Relaxed structures from a DFT study of an adlayer of atomic Cl on Co/Si-terminated CoSi2(110)

They can include metastable forms and reference structures, such as a clean host or a free molecule. Learned potentials proposed many of the starting structures, and made any amorphous part.

A slab (ClCo30Si60), relaxed in rev-vdW-DF2 with the first 54 atoms held:
91
Lattice="11.3475 0 0 -3.7825 10.6985 0 0 0 22.5" pbc="T T F"
Co 0 0 6
Si 6.935 0.446 6
Si 9.456 1.337 6
Co 5.043 1.783 6
Si 0.63 2.229 6
Si 3.152 3.12 6
Co -1.261 3.566 6
Si 5.674 4.012 6
Si 8.195 4.904 6
Co 3.783 5.349 6
Si -0.63 5.795 6
Si 1.891 6.687 6
Co -2.522 7.132 6
Si 4.413 7.578 6
Si 6.935 8.47 6
Co 2.522 8.915 6
Si -1.891 9.361 6
Si 0.63 10.253 6
Si 1.261 0.446 7.891
Co 8.195 0.892 7.891
Si 3.783 1.337 7.891
Si 6.304 2.229 7.891
Co 1.891 2.675 7.891
Si 8.826 3.12 7.891
Si 0 4.012 7.891
Co 6.935 4.458 7.891
Si 2.522 4.904 7.891
Si 5.043 5.795 7.891
Co 0.63 6.241 7.891
Si 7.565 6.687 7.891
Si -1.261 7.578 7.891
Co 5.674 8.024 7.891
Si 1.261 8.47 7.891
Si 3.782 9.361 7.891
Co -0.63 9.807 7.891
Si 6.304 10.253 7.891
Co 0 0 9.783
Si 6.935 0.446 9.783
Si 9.456 1.337 9.783
Co 5.043 1.783 9.783
Si 0.63 2.229 9.783
Si 3.152 3.12 9.783
Co -1.261 3.566 9.783
Si 5.674 4.012 9.783
Si 8.195 4.904 9.783
Co 3.783 5.349 9.783
Si -0.63 5.795 9.783
Si 1.891 6.687 9.783
Co -2.522 7.132 9.783
Si 4.413 7.578 9.783
Si 6.935 8.47 9.783
Co 2.522 8.915 9.783
Si -1.891 9.361 9.783
Si 0.63 10.253 9.783
Co 8.2 0.884 11.62
Co 6.947 4.454 11.613
Co 5.641 8.037 11.623
Co -0.634 9.797 11.62
Si 1.244 0.421 11.707
Si 3.798 1.34 11.686
Si 6.304 2.22 11.694
Co 1.886 2.655 11.664
Si 8.833 3.11 11.691
Si -0.007 4.005 11.688
Si 2.54 4.864 11.658
Si 5.06 5.802 11.668
Si 7.546 6.7 11.684
Si -1.288 7.588 11.702
Si 1.277 8.497 11.713
Si 3.736 9.365 11.742
Si 6.313 10.25 11.697
Co 0.651 6.257 11.764
Si 0.59 2.21 13.507
Si 3.206 3.143 13.51
Si 5.718 4 13.534
Co 3.835 5.346 13.51
Si -0.77 5.752 13.457
Si 2.036 6.672 13.497
Si 0.528 10.316 13.516
Si 7.01 0.487 13.554
Si 9.422 1.293 13.558
Co 5.063 1.769 13.572
Co 10.063 3.54 13.563
Si 8.143 4.891 13.556
Co 8.767 7.15 13.559
Si 4.443 7.61 13.59
Si 6.842 8.454 13.562
Si -1.866 9.375 13.559
Co 7.555 10.67 13.576
Co 2.46 9.022 13.652
Cl 1.476 7.699 15.382

A slab (ClCo30Si60), relaxed in rev-vdW-DF2 with the first 54 atoms held:
91
Lattice="11.3475 0 0 -3.7825 10.6985 0 0 0 22.5" pbc="T T F"
Co 0 0 6
Si 6.935 0.446 6
Si 9.456 1.337 6
Co 5.043 1.783 6
Si 0.63 2.229 6
Si 3.152 3.12 6
Co -1.261 3.566 6
Si 5.674 4.012 6
Si 8.195 4.904 6
Co 3.783 5.349 6
Si -0.63 5.795 6
Si 1.891 6.687 6
Co -2.522 7.132 6
Si 4.413 7.578 6
Si 6.935 8.47 6
Co 2.522 8.915 6
Si -1.891 9.361 6
Si 0.63 10.253 6
Si 1.261 0.446 7.891
Co 8.195 0.892 7.891
Si 3.783 1.337 7.891
Si 6.304 2.229 7.891
Co 1.891 2.675 7.891
Si 8.826 3.12 7.891
Si 0 4.012 7.891
Co 6.935 4.458 7.891
Si 2.522 4.904 7.891
Si 5.043 5.795 7.891
Co 0.63 6.241 7.891
Si 7.565 6.687 7.891
Si -1.261 7.578 7.891
Co 5.674 8.024 7.891
Si 1.261 8.47 7.891
Si 3.782 9.361 7.891
Co -0.63 9.807 7.891
Si 6.304 10.253 7.891
Co 0 0 9.783
Si 6.935 0.446 9.783
Si 9.456 1.337 9.783
Co 5.043 1.783 9.783
Si 0.63 2.229 9.783
Si 3.152 3.12 9.783
Co -1.261 3.566 9.783
Si 5.674 4.012 9.783
Si 8.195 4.904 9.783
Co 3.783 5.349 9.783
Si -0.63 5.795 9.783
Si 1.891 6.687 9.783
Co -2.522 7.132 9.783
Si 4.413 7.578 9.783
Si 6.935 8.47 9.783
Co 2.522 8.915 9.783
Si -1.891 9.361 9.783
Si 0.63 10.253 9.783
Co 8.202 0.885 11.627
Co 6.928 4.464 11.628
Co 0.627 6.25 11.639
Co 5.673 8.023 11.626
Co -0.627 9.799 11.638
Si 1.262 0.43 11.694
Si 3.794 1.322 11.695
Si 6.312 2.235 11.679
Co 1.891 2.674 11.724
Si 8.818 3.114 11.679
Si -0.012 4.027 11.696
Si 2.519 4.918 11.693
Si 5.044 5.795 11.679
Si 7.576 6.691 11.698
Si -1.275 7.573 11.705
Si 1.275 8.476 11.705
Si 3.771 9.357 11.698
Si 6.303 10.252 11.68
Si 6.986 0.442 13.548
Co 5.099 1.777 13.532
Si 0.533 2.197 13.491
Si 3.249 3.153 13.492
Co 10.029 3.57 13.532
Si 8.145 4.908 13.546
Co 3.818 5.385 13.531
Si -0.633 5.79 13.53
Si 1.897 6.68 13.53
Si 4.44 7.611 13.544
Si 6.907 8.437 13.544
Si -1.894 9.368 13.531
Si 0.631 10.255 13.531
Co 7.531 10.662 13.533
Si 9.423 1.32 13.59
Si 5.707 4.026 13.59
Co 8.819 7.129 13.58
Co 2.528 8.919 13.58
Cl 1.894 2.675 15.379

A slab (ClCo30Si60), relaxed in rev-vdW-DF2 with the first 54 atoms held:
91
Lattice="11.3475 0 0 -3.7825 10.6985 0 0 0 22.5" pbc="T T F"
Co 0 0 6
Si 6.935 0.446 6
Si 9.456 1.337 6
Co 5.043 1.783 6
Si 0.63 2.229 6
Si 3.152 3.12 6
Co -1.261 3.566 6
Si 5.674 4.012 6
Si 8.195 4.904 6
Co 3.783 5.349 6
Si -0.63 5.795 6
Si 1.891 6.687 6
Co -2.522 7.132 6
Si 4.413 7.578 6
Si 6.935 8.47 6
Co 2.522 8.915 6
Si -1.891 9.361 6
Si 0.63 10.253 6
Si 1.261 0.446 7.891
Co 8.195 0.892 7.891
Si 3.783 1.337 7.891
Si 6.304 2.229 7.891
Co 1.891 2.675 7.891
Si 8.826 3.12 7.891
Si 0 4.012 7.891
Co 6.935 4.458 7.891
Si 2.522 4.904 7.891
Si 5.043 5.795 7.891
Co 0.63 6.241 7.891
Si 7.565 6.687 7.891
Si -1.261 7.578 7.891
Co 5.674 8.024 7.891
Si 1.261 8.47 7.891
Si 3.782 9.361 7.891
Co -0.63 9.807 7.891
Si 6.304 10.253 7.891
Co 0 0 9.783
Si 6.935 0.446 9.783
Si 9.456 1.337 9.783
Co 5.043 1.783 9.783
Si 0.63 2.229 9.783
Si 3.152 3.12 9.783
Co -1.261 3.566 9.783
Si 5.674 4.012 9.783
Si 8.195 4.904 9.783
Co 3.783 5.349 9.783
Si -0.63 5.795 9.783
Si 1.891 6.687 9.783
Co -2.522 7.132 9.783
Si 4.413 7.578 9.783
Si 6.935 8.47 9.783
Co 2.522 8.915 9.783
Si -1.891 9.361 9.783
Si 0.63 10.253 9.783
Co 8.2 0.886 11.63
Co 6.925 4.465 11.617
Co 0.63 6.251 11.638
Co 5.669 8.017 11.618
Co -0.623 9.8 11.641
Si 1.26 0.43 11.7
Si 3.797 1.321 11.692
Si 6.307 2.232 11.687
Co 1.884 2.67 11.743
Si 8.809 3.114 11.669
Si -0.012 4.025 11.701
Si 2.519 4.918 11.689
Si 5.036 5.793 11.69
Si 7.572 6.691 11.697
Si -1.276 7.572 11.705
Si 1.279 8.476 11.707
Si 3.772 9.354 11.7
Si 6.293 10.244 11.669
Si 3.284 3.164 13.447
Si 6.988 0.445 13.546
Si 0.518 2.189 13.537
Co 10.003 3.587 13.512
Si -0.641 5.796 13.524
Si 1.891 6.679 13.531
Si -1.903 9.355 13.519
Si 0.637 10.255 13.528
Co 7.517 10.629 13.512
Si 9.437 1.327 13.589
Co 5.087 1.778 13.553
Si 5.724 4.036 13.579
Si 8.118 4.912 13.558
Co 3.799 5.375 13.552
Co 8.811 7.125 13.579
Si 4.452 7.607 13.551
Si 6.881 8.411 13.563
Co 2.531 8.916 13.583
Cl 1.393 2.494 15.51

A slab (Cl4Co30Si60), relaxed in rev-vdW-DF2 with the first 54 atoms held:
94
Lattice="11.3475 0 0 -3.7825 10.6985 0 0 0 22.5" pbc="T T F"
Co 0 0 6
Si 6.935 0.446 6
Si 9.456 1.337 6
Co 5.043 1.783 6
Si 0.63 2.229 6
Si 3.152 3.12 6
Co -1.261 3.566 6
Si 5.674 4.012 6
Si 8.195 4.904 6
Co 3.783 5.349 6
Si -0.63 5.795 6
Si 1.891 6.687 6
Co -2.522 7.132 6
Si 4.413 7.578 6
Si 6.935 8.47 6
Co 2.522 8.915 6
Si -1.891 9.361 6
Si 0.63 10.253 6
Si 1.261 0.446 7.891
Co 8.195 0.892 7.891
Si 3.783 1.337 7.891
Si 6.304 2.229 7.891
Co 1.891 2.675 7.891
Si 8.826 3.12 7.891
Si 0 4.012 7.891
Co 6.935 4.458 7.891
Si 2.522 4.904 7.891
Si 5.043 5.795 7.891
Co 0.63 6.241 7.891
Si 7.565 6.687 7.891
Si -1.261 7.578 7.891
Co 5.674 8.024 7.891
Si 1.261 8.47 7.891
Si 3.782 9.361 7.891
Co -0.63 9.807 7.891
Si 6.304 10.253 7.891
Co 0 0 9.783
Si 6.935 0.446 9.783
Si 9.456 1.337 9.783
Co 5.043 1.783 9.783
Si 0.63 2.229 9.783
Si 3.152 3.12 9.783
Co -1.261 3.566 9.783
Si 5.674 4.012 9.783
Si 8.195 4.904 9.783
Co 3.783 5.349 9.783
Si -0.63 5.795 9.783
Si 1.891 6.687 9.783
Co -2.522 7.132 9.783
Si 4.413 7.578 9.783
Si 6.935 8.47 9.783
Co 2.522 8.915 9.783
Si -1.891 9.361 9.783
Si 0.63 10.253 9.783
Co 6.934 4.457 11.575
Co -0.63 9.807 11.576
Si 1.263 0.439 11.684
Co 8.225 0.889 11.745
Si 3.785 1.337 11.678
Si 6.301 2.23 11.679
Co 1.861 2.677 11.744
Si 8.824 3.128 11.684
Si -0.05 4.037 11.67
Si 2.571 4.879 11.669
Si 5.045 5.787 11.684
Co 0.661 6.239 11.745
Si 7.567 6.686 11.679
Si -1.264 7.578 11.679
Co 5.643 8.026 11.745
Si 1.259 8.477 11.684
Si 3.733 9.386 11.67
Si 6.354 10.228 11.67
Si 6.846 0.387 13.475
Si 9.554 1.248 13.518
Co 5.042 1.783 13.545
Si 0.534 2.32 13.518
Si 3.24 3.18 13.475
Si 5.789 3.949 13.53
Si 8.081 4.965 13.53
Si -0.719 5.737 13.475
Si 1.988 6.594 13.52
Co -2.522 7.132 13.545
Si 4.316 7.669 13.519
Si 7.022 8.529 13.475
Si -1.779 9.298 13.528
Si 0.518 10.315 13.528
Co 9.994 3.587 13.597
Co 3.876 5.328 13.598
Co 2.428 8.937 13.597
Co -3.688 10.677 13.596
Cl 1.076 1.206 15.381
Cl 9.014 2.36 15.382
Cl 4.856 6.556 15.383
Cl 1.449 7.709 15.384

A slab (Cl4Co30Si60), relaxed in rev-vdW-DF2 with the first 54 atoms held:
94
Lattice="11.3475 0 0 -3.7825 10.6985 0 0 0 22.5" pbc="T T F"
Co 0 0 6
Si 6.935 0.446 6
Si 9.456 1.337 6
Co 5.043 1.783 6
Si 0.63 2.229 6
Si 3.152 3.12 6
Co -1.261 3.566 6
Si 5.674 4.012 6
Si 8.195 4.904 6
Co 3.783 5.349 6
Si -0.63 5.795 6
Si 1.891 6.687 6
Co -2.522 7.132 6
Si 4.413 7.578 6
Si 6.935 8.47 6
Co 2.522 8.915 6
Si -1.891 9.361 6
Si 0.63 10.253 6
Si 1.261 0.446 7.891
Co 8.195 0.892 7.891
Si 3.783 1.337 7.891
Si 6.304 2.229 7.891
Co 1.891 2.675 7.891
Si 8.826 3.12 7.891
Si 0 4.012 7.891
Co 6.935 4.458 7.891
Si 2.522 4.904 7.891
Si 5.043 5.795 7.891
Co 0.63 6.241 7.891
Si 7.565 6.687 7.891
Si -1.261 7.578 7.891
Co 5.674 8.024 7.891
Si 1.261 8.47 7.891
Si 3.782 9.361 7.891
Co -0.63 9.807 7.891
Si 6.304 10.253 7.891
Co 0 0 9.783
Si 6.935 0.446 9.783
Si 9.456 1.337 9.783
Co 5.043 1.783 9.783
Si 0.63 2.229 9.783
Si 3.152 3.12 9.783
Co -1.261 3.566 9.783
Si 5.674 4.012 9.783
Si 8.195 4.904 9.783
Co 3.783 5.349 9.783
Si -0.63 5.795 9.783
Si 1.891 6.687 9.783
Co -2.522 7.132 9.783
Si 4.413 7.578 9.783
Si 6.935 8.47 9.783
Co 2.522 8.915 9.783
Si -1.891 9.361 9.783
Si 0.63 10.253 9.783
Co 8.162 0.912 11.626
Co 1.892 2.673 11.605
Co 6.972 4.45 11.612
Si 1.241 0.449 11.682
Si 3.801 1.39 11.696
Si 6.267 2.232 11.708
Si 8.871 3.11 11.731
Si -0.025 3.975 11.714
Si 2.571 4.87 11.675
Si 5.056 5.761 11.679
Si 7.553 6.671 11.654
Si -1.268 7.607 11.651
Co 5.641 8.012 11.701
Si 1.272 8.427 11.658
Si 3.751 9.412 11.665
Co -0.602 9.832 11.739
Si 6.278 10.277 11.668
Co 0.632 6.207 11.796
Si 0.76 10.343 13.423
Si 0.725 2.182 13.507
Si 3.04 3.17 13.532
Si 5.84 3.981 13.527
Si -0.773 5.781 13.501
Si 2.026 6.64 13.496
Co 8.782 7.12 13.495
Si 4.351 7.624 13.482
Si 6.979 8.524 13.46
Co 2.515 8.954 13.549
Si -1.997 9.324 13.463
Co 11.304 0.03 13.557
Si 6.959 0.487 13.578
Si 9.355 1.289 13.552
Co 4.996 1.911 13.633
Co 10.128 3.44 13.64
Si 8.184 4.858 13.58
Co 3.877 5.277 13.607
Cl 1.465 7.778 15.332
Cl 4.019 0.546 15.363
Cl -0.261 4.742 15.394
Cl 4.86 6.516 15.361

A slab (Cl4Co30Si60), relaxed in rev-vdW-DF2 with the first 54 atoms held:
94
Lattice="11.3475 0 0 -3.7825 10.6985 0 0 0 22.5" pbc="T T F"
Co 0 0 6
Si 6.935 0.446 6
Si 9.456 1.337 6
Co 5.043 1.783 6
Si 0.63 2.229 6
Si 3.152 3.12 6
Co -1.261 3.566 6
Si 5.674 4.012 6
Si 8.195 4.904 6
Co 3.783 5.349 6
Si -0.63 5.795 6
Si 1.891 6.687 6
Co -2.522 7.132 6
Si 4.413 7.578 6
Si 6.935 8.47 6
Co 2.522 8.915 6
Si -1.891 9.361 6
Si 0.63 10.253 6
Si 1.261 0.446 7.891
Co 8.195 0.892 7.891
Si 3.783 1.337 7.891
Si 6.304 2.229 7.891
Co 1.891 2.675 7.891
Si 8.826 3.12 7.891
Si 0 4.012 7.891
Co 6.935 4.458 7.891
Si 2.522 4.904 7.891
Si 5.043 5.795 7.891
Co 0.63 6.241 7.891
Si 7.565 6.687 7.891
Si -1.261 7.578 7.891
Co 5.674 8.024 7.891
Si 1.261 8.47 7.891
Si 3.782 9.361 7.891
Co -0.63 9.807 7.891
Si 6.304 10.253 7.891
Co 0 0 9.783
Si 6.935 0.446 9.783
Si 9.456 1.337 9.783
Co 5.043 1.783 9.783
Si 0.63 2.229 9.783
Si 3.152 3.12 9.783
Co -1.261 3.566 9.783
Si 5.674 4.012 9.783
Si 8.195 4.904 9.783
Co 3.783 5.349 9.783
Si -0.63 5.795 9.783
Si 1.891 6.687 9.783
Co -2.522 7.132 9.783
Si 4.413 7.578 9.783
Si 6.935 8.47 9.783
Co 2.522 8.915 9.783
Si -1.891 9.361 9.783
Si 0.63 10.253 9.783
Co 8.215 0.883 11.617
Si 8.825 3.081 11.65
Co 0.611 6.249 11.617
Co 5.66 8.031 11.622
Co -0.617 9.8 11.622
Si 1.254 0.412 11.695
Si 3.838 1.29 11.686
Si 6.314 2.219 11.68
Si 0 4.052 11.65
Si 2.511 4.913 11.68
Si 4.987 5.843 11.686
Si 7.572 6.72 11.695
Si -1.299 7.567 11.719
Si 1.281 8.482 11.683
Si 3.763 9.349 11.683
Si 6.343 10.264 11.719
Co 1.908 2.651 11.783
Co 6.918 4.481 11.783
Si 7.033 0.372 13.508
Si 0.505 2.202 13.472
Si 3.267 3.066 13.498
Co -1.261 3.566 13.49
Si 5.559 4.065 13.498
Si 8.321 4.93 13.471
Si 1.792 6.76 13.508
Si 6.809 8.499 13.508
Si -1.764 9.331 13.508
Si 9.428 1.325 13.584
Co 5.122 1.72 13.589
Co 3.704 5.413 13.589
Si -0.602 5.807 13.584
Co 8.767 7.242 13.634
Si 4.422 7.599 13.551
Co 2.522 8.915 13.569
Si 0.622 10.232 13.55
Co -3.723 10.588 13.634
Cl 1.011 1.174 15.377
Cl 6.107 2.95 15.358
Cl 2.719 4.183 15.357
Cl 7.816 5.957 15.377

A slab (Cl4Co30Si60), relaxed in rev-vdW-DF2 with the first 54 atoms held:
94
Lattice="11.3475 0 0 -3.7825 10.6985 0 0 0 22.5" pbc="T T F"
Co 0 0 6
Si 6.935 0.446 6
Si 9.456 1.337 6
Co 5.043 1.783 6
Si 0.63 2.229 6
Si 3.152 3.12 6
Co -1.261 3.566 6
Si 5.674 4.012 6
Si 8.195 4.904 6
Co 3.783 5.349 6
Si -0.63 5.795 6
Si 1.891 6.687 6
Co -2.522 7.132 6
Si 4.413 7.578 6
Si 6.935 8.47 6
Co 2.522 8.915 6
Si -1.891 9.361 6
Si 0.63 10.253 6
Si 1.261 0.446 7.891
Co 8.195 0.892 7.891
Si 3.783 1.337 7.891
Si 6.304 2.229 7.891
Co 1.891 2.675 7.891
Si 8.826 3.12 7.891
Si 0 4.012 7.891
Co 6.935 4.458 7.891
Si 2.522 4.904 7.891
Si 5.043 5.795 7.891
Co 0.63 6.241 7.891
Si 7.565 6.687 7.891
Si -1.261 7.578 7.891
Co 5.674 8.024 7.891
Si 1.261 8.47 7.891
Si 3.782 9.361 7.891
Co -0.63 9.807 7.891
Si 6.304 10.253 7.891
Co 0 0 9.783
Si 6.935 0.446 9.783
Si 9.456 1.337 9.783
Co 5.043 1.783 9.783
Si 0.63 2.229 9.783
Si 3.152 3.12 9.783
Co -1.261 3.566 9.783
Si 5.674 4.012 9.783
Si 8.195 4.904 9.783
Co 3.783 5.349 9.783
Si -0.63 5.795 9.783
Si 1.891 6.687 9.783
Co -2.522 7.132 9.783
Si 4.413 7.578 9.783
Si 6.935 8.47 9.783
Co 2.522 8.915 9.783
Si -1.891 9.361 9.783
Si 0.63 10.253 9.783
Co 1.879 2.682 11.606
Co 0.612 6.242 11.618
Si 7.583 6.661 11.65
Si 1.259 8.435 11.635
Si 6.308 10.245 11.647
Si 1.238 0.468 11.693
Si 3.774 1.362 11.68
Si 6.242 2.212 11.725
Si 8.842 3.108 11.653
Si -0.022 4.017 11.701
Co 6.932 4.435 11.742
Si 2.502 4.917 11.662
Si 5.015 5.778 11.686
Si -1.278 7.588 11.686
Co 5.687 8.009 11.718
Si 3.766 9.351 11.679
Co -0.617 9.841 11.713
Co 8.178 0.886 11.756
Si 9.563 1.427 13.439
Si 8.304 4.97 13.434
Si 4.299 7.522 13.432
Si 7.021 8.537 13.431
Co -0.016 0.076 13.549
Si 6.792 0.397 13.478
Si 3.017 3.176 13.517
Si 5.543 3.968 13.457
Si -0.606 5.832 13.543
Si 1.822 6.67 13.548
Co 2.479 8.867 13.527
Si -1.939 9.357 13.497
Co 4.917 1.808 13.623
Si 0.659 2.266 13.563
Co -1.258 3.646 13.56
Co 3.711 5.336 13.559
Co -2.535 7.198 13.558
Si 0.648 10.142 13.562
Cl 9.021 2.391 15.346
Cl 7.748 5.952 15.331
Cl 6.475 9.531 15.321
Cl 3.96 0.601 15.41

A slab (Cl6Co30Si60), relaxed in rev-vdW-DF2 with the first 54 atoms held:
96
Lattice="11.3475 0 0 -3.7825 10.6985 0 0 0 22.5" pbc="T T F"
Co 0 0 6
Si 6.935 0.446 6
Si 9.456 1.337 6
Co 5.043 1.783 6
Si 0.63 2.229 6
Si 3.152 3.12 6
Co -1.261 3.566 6
Si 5.674 4.012 6
Si 8.195 4.904 6
Co 3.783 5.349 6
Si -0.63 5.795 6
Si 1.891 6.687 6
Co -2.522 7.132 6
Si 4.413 7.578 6
Si 6.935 8.47 6
Co 2.522 8.915 6
Si -1.891 9.361 6
Si 0.63 10.253 6
Si 1.261 0.446 7.891
Co 8.195 0.892 7.891
Si 3.783 1.337 7.891
Si 6.304 2.229 7.891
Co 1.891 2.675 7.891
Si 8.826 3.12 7.891
Si 0 4.012 7.891
Co 6.935 4.458 7.891
Si 2.522 4.904 7.891
Si 5.043 5.795 7.891
Co 0.63 6.241 7.891
Si 7.565 6.687 7.891
Si -1.261 7.578 7.891
Co 5.674 8.024 7.891
Si 1.261 8.47 7.891
Si 3.782 9.361 7.891
Co -0.63 9.807 7.891
Si 6.304 10.253 7.891
Co 0 0 9.783
Si 6.935 0.446 9.783
Si 9.456 1.337 9.783
Co 5.043 1.783 9.783
Si 0.63 2.229 9.783
Si 3.152 3.12 9.783
Co -1.261 3.566 9.783
Si 5.674 4.012 9.783
Si 8.195 4.904 9.783
Co 3.783 5.349 9.783
Si -0.63 5.795 9.783
Si 1.891 6.687 9.783
Co -2.522 7.132 9.783
Si 4.413 7.578 9.783
Si 6.935 8.47 9.783
Co 2.522 8.915 9.783
Si -1.891 9.361 9.783
Si 0.63 10.253 9.783
Si 3.787 1.327 11.635
Si 8.831 3.111 11.635
Si 2.527 4.894 11.635
Si 7.57 6.677 11.635
Si 1.266 8.46 11.635
Si 6.309 10.243 11.635
Si 1.225 0.446 11.688
Co 8.193 0.892 11.715
Si 6.268 2.229 11.688
Co 1.888 2.675 11.715
Si -0.037 4.011 11.688
Co 6.932 4.458 11.714
Si 5.007 5.795 11.688
Co 0.627 6.24 11.715
Si -1.297 7.578 11.688
Co 5.671 8.025 11.714
Si 3.746 9.361 11.688
Co -0.633 9.806 11.715
Si 9.512 1.39 13.44
Si 3.209 3.174 13.44
Si 8.253 4.957 13.439
Si 1.948 6.74 13.44
Si 6.991 8.522 13.44
Si 0.687 10.307 13.44
Si 6.856 0.433 13.482
Si 0.551 2.216 13.481
Si 5.595 4 13.482
Si -0.709 5.782 13.482
Si 4.334 7.565 13.481
Si -1.97 9.349 13.482
Co 11.298 0.05 13.555
Co 4.995 1.834 13.554
Co 10.038 3.616 13.556
Co 3.734 5.399 13.555
Co 8.778 7.183 13.555
Co 2.474 8.966 13.555
Cl 3.964 0.608 15.344
Cl 9.007 2.39 15.344
Cl 2.703 4.173 15.345
Cl 7.746 5.956 15.342
Cl 1.442 7.739 15.345
Cl 6.484 9.522 15.345

A slab (Cl6Co30Si60), relaxed in rev-vdW-DF2 with the first 54 atoms held:
96
Lattice="11.3475 0 0 -3.7825 10.6985 0 0 0 22.5" pbc="T T F"
Co 0 0 6
Si 6.935 0.446 6
Si 9.456 1.337 6
Co 5.043 1.783 6
Si 0.63 2.229 6
Si 3.152 3.12 6
Co -1.261 3.566 6
Si 5.674 4.012 6
Si 8.195 4.904 6
Co 3.783 5.349 6
Si -0.63 5.795 6
Si 1.891 6.687 6
Co -2.522 7.132 6
Si 4.413 7.578 6
Si 6.935 8.47 6
Co 2.522 8.915 6
Si -1.891 9.361 6
Si 0.63 10.253 6
Si 1.261 0.446 7.891
Co 8.195 0.892 7.891
Si 3.783 1.337 7.891
Si 6.304 2.229 7.891
Co 1.891 2.675 7.891
Si 8.826 3.12 7.891
Si 0 4.012 7.891
Co 6.935 4.458 7.891
Si 2.522 4.904 7.891
Si 5.043 5.795 7.891
Co 0.63 6.241 7.891
Si 7.565 6.687 7.891
Si -1.261 7.578 7.891
Co 5.674 8.024 7.891
Si 1.261 8.47 7.891
Si 3.782 9.361 7.891
Co -0.63 9.807 7.891
Si 6.304 10.253 7.891
Co 0 0 9.783
Si 6.935 0.446 9.783
Si 9.456 1.337 9.783
Co 5.043 1.783 9.783
Si 0.63 2.229 9.783
Si 3.152 3.12 9.783
Co -1.261 3.566 9.783
Si 5.674 4.012 9.783
Si 8.195 4.904 9.783
Co 3.783 5.349 9.783
Si -0.63 5.795 9.783
Si 1.891 6.687 9.783
Co -2.522 7.132 9.783
Si 4.413 7.578 9.783
Si 6.935 8.47 9.783
Co 2.522 8.915 9.783
Si -1.891 9.361 9.783
Si 0.63 10.253 9.783
Si 3.804 1.313 11.647
Si 2.518 4.878 11.628
Si 7.57 6.673 11.648
Co -0.634 9.805 11.621
Si 6.323 10.237 11.646
Si 1.251 0.443 11.679
Co 8.202 0.888 11.719
Si 6.275 2.217 11.689
Co 1.905 2.682 11.692
Si 8.839 3.109 11.656
Si -0.018 4.015 11.676
Si 4.997 5.818 11.668
Co 0.63 6.257 11.705
Si -1.289 7.596 11.688
Co 5.662 8.023 11.74
Si 1.258 8.5 11.667
Si 3.739 9.345 11.696
Co 6.914 4.446 11.769
Si 6.878 0.365 13.442
Si 9.556 1.385 13.437
Si 8.287 4.965 13.446
Si 1.931 6.721 13.431
Si 7.041 8.544 13.429
Co 0.005 0.057 13.539
Si 0.595 2.216 13.481
Si 3.189 3.049 13.499
Si 5.539 4.037 13.473
Co 3.697 5.348 13.546
Si -0.688 5.784 13.482
Co -2.533 7.2 13.544
Si 4.318 7.538 13.494
Si -1.87 9.388 13.545
Si 0.53 10.309 13.509
Co 5.033 1.734 13.591
Co -1.267 3.62 13.556
Co 2.435 8.961 13.604
Cl 2.672 4.217 15.347
Cl 7.774 5.98 15.334
Cl 6.521 9.5 15.342
Cl 9.201 2.344 15.383
Cl 5.949 2.967 15.377
Cl 1.446 7.68 15.366

A slab (Cl6Co30Si60), relaxed in rev-vdW-DF2 with the first 54 atoms held:
96
Lattice="11.3475 0 0 -3.7825 10.6985 0 0 0 22.5" pbc="T T F"
Co 0 0 6
Si 6.935 0.446 6
Si 9.456 1.337 6
Co 5.043 1.783 6
Si 0.63 2.229 6
Si 3.152 3.12 6
Co -1.261 3.566 6
Si 5.674 4.012 6
Si 8.195 4.904 6
Co 3.783 5.349 6
Si -0.63 5.795 6
Si 1.891 6.687 6
Co -2.522 7.132 6
Si 4.413 7.578 6
Si 6.935 8.47 6
Co 2.522 8.915 6
Si -1.891 9.361 6
Si 0.63 10.253 6
Si 1.261 0.446 7.891
Co 8.195 0.892 7.891
Si 3.783 1.337 7.891
Si 6.304 2.229 7.891
Co 1.891 2.675 7.891
Si 8.826 3.12 7.891
Si 0 4.012 7.891
Co 6.935 4.458 7.891
Si 2.522 4.904 7.891
Si 5.043 5.795 7.891
Co 0.63 6.241 7.891
Si 7.565 6.687 7.891
Si -1.261 7.578 7.891
Co 5.674 8.024 7.891
Si 1.261 8.47 7.891
Si 3.782 9.361 7.891
Co -0.63 9.807 7.891
Si 6.304 10.253 7.891
Co 0 0 9.783
Si 6.935 0.446 9.783
Si 9.456 1.337 9.783
Co 5.043 1.783 9.783
Si 0.63 2.229 9.783
Si 3.152 3.12 9.783
Co -1.261 3.566 9.783
Si 5.674 4.012 9.783
Si 8.195 4.904 9.783
Co 3.783 5.349 9.783
Si -0.63 5.795 9.783
Si 1.891 6.687 9.783
Co -2.522 7.132 9.783
Si 4.413 7.578 9.783
Si 6.935 8.47 9.783
Co 2.522 8.915 9.783
Si -1.891 9.361 9.783
Si 0.63 10.253 9.783
Si 6.31 2.257 11.637
Co 5.669 8.033 11.607
Co -0.606 9.798 11.634
Si 1.27 0.407 11.679
Co 8.206 0.877 11.738
Si 3.816 1.292 11.663
Si 8.857 3.093 11.663
Si -0.014 4.04 11.652
Si 2.528 4.911 11.677
Si 5.015 5.827 11.657
Co 0.595 6.24 11.712
Si 7.572 6.714 11.678
Si -1.306 7.611 11.656
Si 1.298 8.484 11.701
Si 3.771 9.332 11.679
Si 6.35 10.254 11.703
Co 1.896 2.667 11.764
Co 6.943 4.475 11.752
Si 6.84 0.384 13.419
Si 0.545 2.175 13.44
Si 9.53 1.361 13.507
Co 5.08 1.748 13.528
Si 3.259 3.084 13.469
Si 5.587 4.034 13.466
Si 8.294 4.897 13.463
Si -0.719 5.889 13.518
Si 1.908 6.757 13.453
Si 4.494 7.532 13.514
Si 6.837 8.515 13.499
Si -1.781 9.305 13.512
Co -1.224 3.562 13.561
Co 3.763 5.393 13.58
Co 8.766 7.208 13.591
Co 2.581 8.85 13.609
Si 0.623 10.23 13.563
Co -3.712 10.609 13.616
Cl 6.143 2.901 15.311
Cl 7.746 5.993 15.338
Cl 1.042 1.205 15.364
Cl 2.889 4.161 15.38
Cl -0.346 4.749 15.397
Cl 3.554 10.168 15.368
